Relaxed structures: amorphous SiO2/HfO2 with an oxide layer of 75% Pa and 25% Sc

Each slab has the added oxide between SiO2 below and HfO2 above. Learned potentials melted, quenched and relaxed it. DFT then relaxed only its middle, for up to 12 steps.

A slab (Hf24O114Pa6Sc2Si24), relaxed in r2SCAN:
170
Lattice="10.5 0 0 0 10.5 0 0 0 30" pbc="T T F"
O 2.688 8.373 5.466
O 5.634 8.903 5.506
O 8.114 7.74 5.564
O 8.917 5.226 5.799
O 0.233 7.231 5.788
O 9.83 2.774 6.011
O 2.514 5.866 6.136
O 7.098 3.295 6.215
Si 9.237 6.753 6.226
Si 4.132 8.754 6.168
O 1.936 1.716 6.287
Si 1.753 7.309 6.314
Si 7.04 8.724 6.31
O 4.581 2.198 6.476
Si 8.638 3.799 6.512
O 4.945 4.82 6.457
O 7.721 10.191 6.529
Si 0.407 1.832 6.838
O 3.812 10.216 6.776
O 10.269 0.332 6.883
Si 5.612 3.394 6.88
Si 3.354 1.25 6.988
Si 3.883 5.871 7.032
O 4.424 7.41 7.056
Si 8.854 0.055 7.642
O 9.16 6.843 7.849
O 6.888 8.104 7.832
O 1.863 7.658 7.933
O 8.757 3.938 8.139
O 0.353 2.418 8.377
O 8.46 1.379 8.492
O 5.71 3.415 8.484
O 3.043 1.366 8.556
O 3.432 5.638 8.586
Si 8.254 7.881 8.704
O 9.001 9.326 8.687
Si 9.342 2.672 8.97
Si 2.546 6.866 9.211
O 3.383 7.977 10.017
Si 3.13 1.492 10.134
Si 5.522 3.42 10.109
O 7.991 7.164 10.082
O 1.477 6.241 10.29
O 4.215 2.597 10.518
O 9.633 2.895 10.526
O 3.543 0.056 10.694
O 1.733 2.057 10.667
O 6.765 2.686 10.852
O 5.367 4.853 10.867
Si 3.914 9.042 11.105
O 5.529 8.848 11.157
Si 0.499 2.721 11.4
Si 8.325 7.007 11.646
Si 0.846 5.876 11.738
O 7.129 0.284 11.778
O 9.834 6.465 11.845
O 0.821 4.229 11.967
Si 6.909 1.808 12.213
Si 6.651 9.319 12.239
Si 5.699 5.493 12.324
O 7.248 5.995 12.272
O 8.049 8.47 12.259
O 0.218 1.684 12.601
O 3.196 8.879 12.56
O 4.607 6.601 12.753
O 8.219 2.316 12.989
O 1.662 6.298 13.082
O 5.643 1.868 13.245
Si 9.572 1.861 13.722
O 5.779 4.564 13.672
O 5.983 9.22 13.692
O 3.221 3.377 14.041
Pa 3.479 7.687 14.259
O 10.105 3.175 14.562
O 9.396 0.584 14.686
Pa 1.573 4.559 14.717
Pa 4.956 2.736 15.026
O 7.857 7.048 15.102
O 7.285 3.475 15.388
Hf 6.494 5.522 15.407
O 2.619 6.234 15.503
O 5.28 7.195 15.506
Sc 6.529 8.793 15.511
O 3.225 9.233 15.83
O 10.28 5.361 16.011
O 5.509 -0.001 16.123
O 4.957 4.367 16.18
O 10.488 8.527 16.161
O 2.071 3.721 16.439
O 3.338 1.376 16.57
Pa 9.063 3.444 16.552
Hf 9.225 7.035 16.569
Si 4.01 10.378 16.705
Pa 9.791 10.397 16.744
O 0.229 1.83 16.777
O 7.781 5.332 17.038
O 8.017 8.892 16.976
O 8.185 1.583 17.1
Hf 1.872 2.042 17.988
O 3.883 10.043 18.327
O 1.142 10.442 18.28
O 0.73 3.796 18.414
O 1.063 7.047 18.513
Pa 2.3 5.314 18.622
O 3.623 7.008 18.625
O 8.948 7.014 18.638
O 3.349 3.386 18.721
O 6.296 3.416 18.743
O 8.766 3.532 18.782
O 6.4 7.01 18.759
O 6.474 10.492 18.831
Sc 2.324 8.712 18.919
O 9.038 10.394 18.862
Hf 7.493 1.723 19.144
Hf 7.39 5.218 19.137
Hf 7.511 8.737 19.127
O 0.897 1.863 19.977
Hf 4.796 3.36 20.214
Hf 10.226 3.565 20.23
Hf 4.905 7.009 20.223
Hf 10.253 7.059 20.224
Hf 4.887 10.481 20.215
Hf 10.443 0.098 20.258
O 0.842 5.298 20.398
O 0.853 8.799 20.376
O 5.951 5.202 20.504
O 6.036 8.731 20.544
O 6.07 1.721 20.576
O 3.486 5.239 20.572
O 3.518 8.767 20.631
O 3.6 1.612 20.655
O 8.89 1.752 20.675
O 8.78 5.274 20.656
O 8.788 8.616 20.701
O 4.696 3.481 22.327
O 9.947 3.473 22.33
O 4.702 6.973 22.327
O 9.951 6.976 22.327
O 4.701 10.471 22.33
O 9.95 10.473 22.329
O 2.171 3.474 22.525
O 7.421 3.474 22.524
O 2.177 6.976 22.519
O 7.426 6.976 22.526
O 2.175 10.475 22.525
O 7.425 10.473 22.521
Hf 3.287 1.725 22.814
Hf 8.539 1.725 22.813
Hf 3.29 5.225 22.811
Hf 8.538 5.225 22.813
Hf 3.294 8.726 22.813
Hf 8.543 8.725 22.814
Hf 0.701 3.473 23.913
Hf 5.951 3.475 23.911
Hf 0.708 6.974 23.909
Hf 5.955 6.974 23.913
Hf 0.706 10.472 23.913
Hf 5.958 10.473 23.911
O 1.851 1.723 24.34
O 4.662 1.73 24.282
O 7.101 1.723 24.336
O 9.91 1.725 24.286
O 1.852 5.225 24.334
O 4.659 5.228 24.288
O 7.1 5.223 24.337
O 9.911 5.227 24.284
O 1.858 8.723 24.336
O 4.667 8.724 24.287
O 7.108 8.726 24.339
O 9.917 8.726 24.287

A slab (Hf24O114Pa6Sc2Si24), relaxed in r2SCAN:
170
Lattice="10.5 0 0 0 10.5 0 0 0 30" pbc="T T F"
O 8.064 9.692 5.367
O 6.904 7.275 5.609
O 8.141 2.042 5.809
O 1.685 6.778 5.878
O 9.667 7.594 5.883
O 1.143 9.414 5.872
O 4.306 6.373 6.005
Si 8.178 8.204 6.072
O 1.596 1.596 6.186
O 2.412 4.269 6.246
Si 8.206 0.493 6.362
Si 0.683 7.931 6.406
Si 2.838 5.842 6.532
O 10.346 3.455 6.561
Si 5.647 7.048 6.661
Si 0.858 0.258 6.754
Si 1.409 3.101 6.819
O 9.749 0.4 6.876
Si 8.802 3.103 6.885
O 8.108 4.556 7.06
O 5.395 8.51 7.39
O 6.993 0.261 7.457
O 7.948 8.412 7.693
O 6.148 6.028 7.809
O 0.767 7.976 8.037
O 2.857 6.079 8.126
Si 6.639 9.309 8.125
O 8.52 2.298 8.282
O 1.36 10.481 8.277
O 1.627 2.932 8.406
Si 7.375 5.182 8.377
Si 0.899 9.18 9.127
O 8.278 6.16 9.237
O 6.852 3.969 9.311
O 10.371 4.595 9.263
Si 7.5 2.509 9.546
Si 2.789 6.701 9.617
Si 1.318 3.966 9.703
O 6.611 9.263 9.72
O 6.264 1.502 9.8
O 2.183 8.247 9.87
Si 9.53 5.684 10.099
O 2.124 5.304 10.229
O 4.29 6.831 10.185
O 10.288 7.041 10.401
O 0.045 9.52 10.466
O 8.362 2.553 10.926
O 1.199 3.117 11.091
O 4.135 0.367 11.179
Si 5.535 1.138 11.235
Si 6.935 9.104 11.309
Si 9.994 8.261 11.41
O 9.08 5.043 11.496
Si 4.754 6.9 11.744
O 8.46 8.656 11.652
O 6.033 7.904 11.878
O 6.589 0.066 11.956
O 5.335 2.587 11.978
O 5.251 5.373 12.038
Si 8.594 3.636 12.109
Sc 3.246 9.61 12.41
O 3.563 7.611 12.578
Si 0.95 3.489 12.671
Si 5.692 3.982 12.726
O 0.283 7.729 12.737
O 1.253 5.074 12.909
O 9.842 3.067 12.998
O 7.293 3.93 12.984
Si 0.554 6.367 13.64
O 1.593 10.085 13.557
O 1.606 2.441 13.688
O 4.953 4.062 14.139
O 9.667 5.787 14.207
O 4.095 9.928 14.188
O 9.002 10.236 14.277
Pa 0.173 0.887 14.482
O 6.584 1.846 15.007
O 1.349 6.829 15.014
Hf 5.218 0.439 15.523
Pa 2.404 8.842 15.55
Si 4.453 3.721 15.588
O 3.873 2.192 15.776
O 0.437 9.676 15.835
O 3.142 4.561 16.018
O 6.499 9.359 16.113
Hf 8.546 9.439 16.127
Hf 9.695 5.774 16.164
O 3.936 7.422 16.171
O 8.259 4.481 16.329
O 8.861 7.546 16.344
O 1 1.566 16.428
O 8.935 1.089 16.532
Pa 7.352 2.68 16.758
O 5.532 4.083 16.77
O 0.657 4.387 16.802
O 3.882 9.902 16.785
Hf 2.272 2.96 17.107
Sc 2.342 6.096 17.167
O 5.895 1.181 17.348
O 1.756 8.043 17.442
Pa 5.104 8.262 17.832
O 9.29 9.604 18.105
Hf 10.234 1.014 18.199
O 0.074 6.329 18.23
O 9.173 2.931 18.484
O 3.786 2.498 18.598
O 2.424 4.61 18.567
O 3.934 6.632 18.568
O 1.127 2.492 18.816
O 6.447 6.401 18.782
O 1.176 10.195 18.82
Hf 0.227 8.301 18.894
O 6.525 9.711 18.884
O 6.49 2.919 18.987
Hf 0.241 4.455 19.028
Pa 4.901 4.7 19.076
Hf 5.153 0.898 19.285
O 4.057 9.545 19.307
O 9.027 0.905 20.03
O 9.018 4.877 20.136
O 8.983 7.979 20.105
Hf 2.489 2.77 20.447
Pa 8.057 2.866 20.405
Hf 7.652 6.441 20.445
Hf 7.817 9.675 20.384
Hf 2.384 10.018 20.466
O 3.764 1.125 20.72
O 3.974 4.206 20.713
O 1.212 8.322 20.659
O 6.549 1.029 20.838
O 1.032 4.238 20.846
O 6.571 4.628 20.87
O 1.25 1.121 21.005
O 6.56 8.092 20.983
O 2.393 2.817 22.563
O 7.649 2.814 22.572
O 2.398 6.313 22.563
O 7.649 6.307 22.568
O 2.393 9.811 22.562
O 7.643 9.817 22.57
O 5.119 2.813 22.757
O 10.369 2.817 22.767
O 5.121 6.313 22.765
O 10.37 6.317 22.76
O 5.117 9.816 22.765
O 10.363 9.814 22.755
Hf 0.979 1.063 23.043
Hf 0.984 4.568 23.049
Hf 0.983 8.067 23.045
Hf 6.234 1.066 23.054
Hf 6.236 4.563 23.051
Hf 6.231 8.065 23.051
Hf 3.646 2.813 24.147
Hf 3.642 9.813 24.15
Hf 8.897 2.814 24.158
Hf 3.645 6.312 24.151
Hf 8.899 6.314 24.153
Hf 8.897 9.813 24.152
O 2.346 1.063 24.516
O 7.599 1.068 24.53
O 2.348 4.569 24.526
O 7.6 4.563 24.529
O 2.35 8.066 24.52
O 7.602 8.063 24.521
O 4.788 1.068 24.575
O 10.041 1.059 24.571
O 4.79 4.559 24.57
O 10.043 4.569 24.576
O 4.791 8.063 24.576
O 10.044 8.066 24.573

A slab (Hf24O114Pa6Sc2Si24), relaxed in r2SCAN:
170
Lattice="10.5 0 0 0 10.5 0 0 0 30" pbc="T T F"
O 3.106 8.949 5.412
O 0.48 10.253 5.441
O 5.95 8.423 5.564
O 4.925 0.256 5.893
O 8.492 9.428 6
O 8.967 1.576 6.142
Si 4.584 9.181 6.09
Si 1.683 9.349 6.136
O 7.892 6.78 6.239
Si 9.61 0.079 6.32
Si 7.364 8.308 6.408
O 0.907 7.991 6.529
O 6.48 2.259 6.656
O 8.209 4.13 6.832
O 10.202 5.732 6.951
Si 5.309 1.259 7.097
Si 8.014 2.541 7.064
Si 8.597 5.654 7.183
O 2.145 10.183 7.447
O 3.987 2.076 7.466
Si 0.682 6.831 7.607
O 4.511 8.769 7.684
O 10.131 0.107 7.877
O 2.105 6.207 7.979
O 7.072 8.589 7.991
Si 1.116 0.447 8.441
O 5.833 0.377 8.36
O 1.533 2.036 8.426
O 8.243 2.182 8.636
Si 5.747 9.278 8.63
Si 3.064 2.583 8.664
O 3.358 4.165 8.731
O 8.265 6.064 8.732
O 0.012 7.313 9.012
Si 2.675 5.5 9.299
O 4.091 6.38 9.436
O 3.684 1.725 9.865
O 1.255 10.402 9.965
Si 7.653 2.65 10.087
O 5.443 8.637 10.089
O 6.044 2.614 10.202
Si 7.92 5.75 10.271
O 8.03 4.166 10.468
Si 5.013 7.11 10.514
Si 10.242 7.536 10.63
O 2.082 5.366 10.775
O 6.454 6.333 10.776
Si 4.798 1.964 10.99
O 9.185 6.383 11.065
O 8.255 1.676 11.217
O 9.52 8.864 11.293
O 1.176 7.58 11.403
Si 1.638 0.359 11.467
O 5.114 0.511 11.64
O 2.042 1.878 11.633
O 3.932 7.168 11.785
Si 2.371 6.577 11.878
O 4.209 2.924 12.173
O 2.613 9.813 12.276
O 0.326 0.3 12.475
Si 9.668 9.658 12.698
Si 8.038 1.571 12.819
Si 2.73 2.622 12.992
O 8.361 10.495 13.143
O 5.975 8.527 13.299
O 6.564 1.902 13.38
O 1.33 3.361 13.408
O 2.166 6.098 13.37
Pa 4.548 9.991 13.379
O 9.009 2.657 13.527
O 6.161 4.779 13.85
O 8.59 7.082 13.848
O 2.989 1.227 13.919
O 10.36 9.004 14.05
O 3.49 3.667 14.293
Pa 6.633 6.785 14.424
Sc 1.476 10.346 14.396
Pa 5.464 3.106 14.829
Hf 1.709 4.753 14.757
O 3.084 9.328 15.033
Si 9.268 3.062 15.068
O 5.192 0.64 15.231
O 10.21 4.361 15.325
O 4.786 7.032 15.323
Pa 9.678 7.434 15.644
O 10.016 1.731 15.675
O 1.178 6.699 15.671
O 7.811 3.18 15.854
O 7.97 5.886 16.027
O 7.646 8.398 16.083
O 1.685 0.638 16.3
O 3.004 5.107 16.356
Hf 3.828 0.545 16.641
O 5.633 4.481 16.608
Pa 3.185 7.26 16.603
O 4.016 2.523 16.749
Si 0.459 1.509 16.974
O 0.003 8.753 16.966
O 4.443 9.036 17.295
O 1.067 2.873 17.584
Pa 7.472 4.589 17.663
Hf 3.907 4.173 18.029
Hf 7.076 8.638 18.011
O 10.116 0.732 18.146
O 4.329 6.31 18.284
O 6.866 6.745 18.32
O 5.09 0.632 18.398
O 9.448 5.784 18.364
O 2.239 8.085 18.484
O 2.26 0.103 18.736
O 8.835 3.237 18.729
O 2.033 5.133 18.734
Hf 0.482 9.387 18.829
Hf 0.235 4.22 18.905
O 5.863 3.613 19.021
O 8.759 8.649 19.064
Hf 3.948 9.407 19.273
O 3.475 2.772 19.532
O 5.87 8.681 19.632
Sc 9.226 1.579 20.018
Hf 5.482 1.809 19.971
Hf 2.177 6.655 20.11
Hf 5.457 6.681 20.085
Hf 9.154 6.855 20.093
Hf 2.04 1.565 20.172
O 0.434 7.929 20.213
O 7.296 0.996 20.299
O 0.455 2.798 20.284
O 0.312 0.207 20.556
O 3.884 5.444 20.649
O 0.245 5.502 20.6
O 7.358 5.846 20.605
O 3.721 7.939 20.57
O 3.895 0.438 20.669
O 2.078 1.523 22.238
O 5.579 1.522 22.242
O 9.079 1.523 22.242
O 2.08 6.774 22.248
O 5.579 6.77 22.245
O 9.083 6.774 22.244
O 2.083 4.247 22.437
O 5.581 4.244 22.439
O 9.082 4.247 22.442
O 2.082 9.495 22.44
O 5.582 9.494 22.436
O 9.081 9.495 22.439
Hf 0.331 0.11 22.723
Hf 3.833 0.108 22.722
Hf 7.333 0.11 22.725
Hf 0.332 5.362 22.729
Hf 3.832 5.361 22.727
Hf 7.332 5.359 22.727
Hf 2.082 2.772 23.824
Hf 5.581 2.772 23.828
Hf 9.082 2.772 23.828
Hf 2.08 8.024 23.832
Hf 5.581 8.023 23.829
Hf 9.081 8.023 23.829
O 0.331 1.477 24.195
O 3.831 1.476 24.193
O 7.332 1.476 24.199
O 0.33 6.728 24.203
O 3.833 6.727 24.201
O 7.332 6.727 24.198
O 0.334 3.917 24.252
O 3.831 3.918 24.252
O 7.33 3.917 24.254
O 0.331 9.171 24.252
O 3.833 9.169 24.253
O 7.33 9.168 24.253

A slab (Hf24O114Pa6Sc2Si24), relaxed in r2SCAN:
170
Lattice="10.5 0 0 0 10.5 0 0 0 30" pbc="T T F"
O 5.563 3.87 5.451
O 8.309 4.967 5.465
O 2.836 3.386 5.686
O 0.028 6.51 5.725
O 0.514 9.245 5.841
O 0.252 3.848 5.949
O 1.137 1.319 6.143
Si 7.028 4.199 6.153
Si 9.777 5.136 6.187
O 6.629 0.207 6.346
Si 4.324 3.213 6.327
O 9.182 0.542 6.365
O 7.637 2.713 6.362
Si 1.472 2.885 6.422
O 4.456 1.588 6.456
O 4.326 9.26 6.505
Si 0.607 7.782 6.555
Si 0.201 0.11 6.676
Si 5.103 0.162 6.898
Si 7.81 1.194 6.861
O 2.194 7.564 6.873
O 6.644 5.121 7.448
Si 3.623 8.075 7.444
O 4.365 4.037 7.75
O 4.559 6.758 7.657
O 9.522 5.233 7.774
O 10.154 7.907 7.878
O 1.792 2.909 8.014
Si 5.218 5.362 8.216
O 0.399 10.289 8.297
O 5.194 0.178 8.505
O 7.838 1.337 8.463
O 3.38 8.829 8.869
Si 10.381 8.952 9.11
Si 9.487 4.768 9.367
O 8.283 3.646 9.541
Si 1.561 2.968 9.624
Si 4.323 9.925 9.607
Si 7.365 2.316 9.661
O 5.742 2.563 9.727
O 0.446 4.135 9.789
O 5.457 5.512 9.768
O 9.047 9.473 9.984
O 3.084 3.205 10.204
O 0.93 8.386 10.221
O 3.713 0.693 10.371
O 0.961 1.672 10.428
O 9.244 5.955 10.428
O 5.328 9.069 10.54
Si 4.34 2.22 10.553
O 7.752 1.356 10.906
Si 8.563 10.498 11.183
Si 5.919 5.799 11.251
O 6.909 7.147 11.386
Si 6.261 8.615 11.727
O 6.808 4.589 11.798
Si 1.371 8.537 11.806
Si 0.815 1.009 11.925
O 9.785 0.422 12.116
O 4.756 2.271 12.089
O 4.603 6.15 12.083
O 7.449 9.643 12.103
O 1.641 10.108 12.063
O 2.797 7.869 12.235
Sc 9.041 6.615 12.285
O 0.17 7.843 12.669
O 1.208 2.04 13.055
Si 4.054 7.309 13.076
O 5.367 8.447 13.1
Si 7.159 4.352 13.381
O 8.674 4.967 13.573
O 8.369 7.791 13.842
O 6.893 2.87 13.867
Pa 4.868 1.969 14.174
O 6.142 5.343 14.179
O 3.264 3.168 14.334
O 3.499 0.202 14.588
O 3.927 6.811 14.584
Hf 7.125 9.072 14.736
Sc 10.181 8.364 14.84
Hf 1.444 2.527 14.997
O 9.735 2.609 14.957
O 1.756 8.041 14.956
O 6.209 0.349 15.158
O 0.793 0.52 15.442
O 1.052 4.501 15.541
O 8.799 9.822 15.474
O 10.125 6.526 15.776
Pa 9.364 4.447 15.855
O 6.378 7.839 16.031
Pa 5.46 5.966 16.064
O 5.138 2.626 16.228
Pa 2.542 10.034 16.234
Pa 1.834 6.535 16.414
Hf 9.537 1.029 16.494
O 7.266 4.772 16.526
O 3.574 5.057 16.53
O 2.635 1.866 16.657
O 0.535 8.737 16.812
O 7.9 2.099 16.973
Hf 6.182 1.003 17.163
O 0.171 2.58 17.246
O 3.424 7.822 17.151
O 4.439 10.345 17.484
Pa 3.763 3.229 17.948
O 7.053 9.937 18.006
O 9.228 4.648 18.077
O 9.72 0.114 18.322
O 5.48 5.122 18.305
O 1.925 4.43 18.508
O 5.8 2.418 18.636
Hf 7.3 3.857 18.552
O 2.117 9.754 18.58
O 1.175 6.946 18.72
Hf 0.111 8.678 18.733
O 8.733 8.015 18.881
Hf 4.126 8.839 18.926
Hf 0.063 3.479 19.072
Si 7.416 8.887 19.175
O 3.122 2.034 19.448
O 6.059 7.944 19.377
O 8.619 2.586 19.573
O 3.666 7.132 19.89
Hf 2.126 5.737 20.12
Hf 2.104 0.541 20.191
Hf 9.207 0.807 20.185
O 0.49 1.831 20.197
Hf 5.448 5.976 20.179
O 7.072 4.776 20.349
O 3.881 4.682 20.53
O 7.675 9.842 20.487
O 0.472 4.696 20.636
O 0.328 9.762 20.557
O 3.784 9.88 20.57
O 2.117 0.602 22.252
O 5.622 0.6 22.251
O 9.12 0.604 22.252
O 2.126 5.853 22.265
O 5.625 5.852 22.265
O 9.128 5.857 22.271
O 2.126 8.573 22.449
O 5.624 8.571 22.45
O 2.121 3.326 22.456
O 5.624 3.325 22.454
O 9.123 3.329 22.46
O 9.125 8.575 22.457
Hf 3.873 4.441 22.745
Hf 0.375 9.691 22.733
Hf 3.875 9.689 22.731
Hf 7.373 9.688 22.735
Hf 0.374 4.444 22.753
Hf 7.373 4.443 22.75
Hf 2.12 1.851 23.84
Hf 5.622 1.851 23.838
Hf 9.121 1.851 23.841
Hf 2.127 7.106 23.847
Hf 5.624 7.104 23.848
Hf 9.127 7.108 23.854
O 0.369 0.556 24.209
O 3.872 0.558 24.203
O 7.37 0.556 24.208
O 0.382 5.81 24.228
O 3.877 5.809 24.22
O 7.375 5.809 24.225
O 0.371 2.997 24.274
O 3.872 2.998 24.269
O 7.37 2.998 24.273
O 0.379 8.254 24.267
O 3.875 8.254 24.268
O 7.373 8.252 24.269

A slab (Hf24O114Pa6Sc2Si24), relaxed in r2SCAN:
170
Lattice="10.5 0 0 0 10.5 0 0 0 30" pbc="T T F"
O 8.124 0.929 5.488
O 7.974 6.078 5.632
O 9.106 3.44 5.688
O 7.489 8.835 5.705
O 5.513 0.102 5.801
O 0.269 1.223 5.76
Si 9.298 1.867 6.126
Si 7.098 10.354 6.15
O 2.879 0.58 6.3
O 4.642 2.486 6.393
Si 8.251 4.642 6.41
O 5.643 7.14 6.425
Si 7.268 7.373 6.385
O 6.774 4.021 6.61
O 4.247 4.987 6.647
O 1.047 9.253 6.565
Si 1.318 0.357 6.68
Si 4.408 0.924 6.684
O 2.831 7.26 6.744
Si 5.257 3.793 7.079
Si 4.265 6.544 7.067
Si 1.547 7.996 7.471
O 9.171 1.807 7.746
O 7.22 0.104 7.761
O 9.016 5.047 7.8
O 0.276 7.023 7.753
O 8.074 7.434 7.819
O 1.049 0.831 8.217
O 4.71 0.629 8.274
Si 9.333 6.546 8.373
O 5.75 8.758 8.578
O 5.366 3.629 8.692
O 4.401 6.579 8.689
Si 6.03 10.327 8.815
Si 10.263 1.562 8.898
O 2.059 8.61 8.878
O 2.837 3.448 9.252
O 0.236 3.017 9.383
Si 5.187 7.642 9.603
Si 4.312 3.682 9.899
O 9.322 6.665 9.988
O 9.464 0.744 10.056
O 6.699 0.094 10.256
Si 1.56 3.094 10.303
Si 2.512 8.391 10.424
O 4.141 8.428 10.546
O 6.198 6.844 10.583
Si 8.02 0.854 10.827
O 4.308 5.042 10.79
O 2.048 6.89 10.775
O 7.608 2.401 10.941
O 4.917 2.594 10.965
O 10.281 8.855 11.144
O 1.515 1.729 11.194
O 1.397 4.363 11.259
Si 9.589 7.436 11.407
Si 5.561 5.724 11.591
O 2.247 9.481 11.604
Si 6.311 2.935 11.758
O 6.596 4.523 11.887
Si 1.558 5.817 11.864
O 8.45 0.266 12.261
O 0.071 6.379 12.276
Pa 0.42 0.132 12.386
O 8.416 7.512 12.535
O 5.011 6.375 12.934
O 5.74 9.486 12.982
O 6.15 2.168 13.152
O 2.444 5.735 13.178
Pa 3.866 9.827 13.482
O 10.131 9.446 13.812
O 2.029 0.153 13.868
Si 3.734 6.34 13.948
Pa 7.837 9.33 13.885
Sc 9.425 5.95 14.104
O 3.409 7.907 14.232
O 10.231 1.553 14.388
O 10.285 4.238 14.412
Si 6.747 2.07 14.676
O 8.028 3.004 14.841
O 7.64 5.693 14.754
O 7.184 0.544 14.912
Si 9.644 2.931 15.053
O 3.993 5.469 15.239
O 7.059 8.282 15.312
O 5.492 2.444 15.614
O 4.09 10.141 15.618
O 9.714 6.758 15.905
O 2.25 1.764 16.071
Pa 0.66 0.374 16.223
O 1.581 8.947 16.516
Pa 7.469 6.525 16.6
O 9.491 9.823 16.635
O 9.898 2.751 16.687
Pa 4.135 1.539 16.949
O 6.108 5.052 17.158
Hf 4.221 5.48 17.227
Sc 0.734 7.052 17.21
Hf 3.561 8.812 17.218
O 2.75 6.926 17.323
O 5.328 7.632 17.301
O 3.806 3.545 17.936
O 5.295 10.456 17.92
O 2.91 0.175 18.1
O 7.952 8.068 18.185
O 0.611 5.217 18.364
O 8.333 5.354 18.36
O 0.334 0.403 18.456
Hf 9.65 3.735 18.497
Hf 9.444 9.438 18.744
O 7.663 0.001 18.943
Hf 6.256 8.901 18.87
O 0.064 7.736 19.003
O 4.118 5.646 19.28
O 4.12 8.719 19.314
O 7.988 2.957 19.521
O 0.139 2.781 19.845
O 5.309 1.967 19.88
Hf 3.967 0.285 20.045
Hf 3.947 3.658 19.989
O 2.757 1.982 20.092
O 6.282 7.195 20.148
Hf 7.43 5.506 20.172
Hf 0.782 6.047 20.229
Hf 0.852 1.044 20.301
Hf 7.196 1.354 20.282
Hf 4.079 7.102 20.553
O 9.388 5.152 20.717
O 2.196 7.325 20.675
O 5.843 10.028 20.727
O 9.589 10.226 20.669
O 5.829 4.467 20.782
O 2.298 4.621 20.786
O 2.282 10.072 20.813
O 0.602 0.753 22.377
O 4.102 0.76 22.373
O 7.602 0.76 22.376
O 0.606 6.003 22.381
O 4.103 6.011 22.378
O 7.602 6.012 22.381
O 0.604 3.477 22.571
O 4.103 3.485 22.574
O 7.606 3.486 22.569
O 0.603 8.727 22.562
O 4.104 8.733 22.576
O 7.602 8.734 22.574
Hf 2.353 4.598 22.863
Hf 5.854 4.602 22.859
Hf 9.356 4.6 22.862
Hf 2.352 9.847 22.855
Hf 9.354 9.849 22.856
Hf 5.852 9.85 22.861
Hf 0.602 2.009 23.962
Hf 4.102 2.012 23.959
Hf 7.603 2.016 23.958
Hf 0.603 7.264 23.96
Hf 4.102 7.262 23.965
Hf 7.602 7.265 23.965
O 2.351 0.717 24.327
O 5.85 0.722 24.33
O 9.352 0.719 24.329
O 2.355 5.97 24.335
O 5.851 5.971 24.333
O 9.353 5.971 24.334
O 2.351 3.159 24.392
O 5.855 3.162 24.384
O 9.353 3.161 24.388
O 2.348 8.412 24.386
O 5.853 8.413 24.393
O 9.356 8.414 24.385
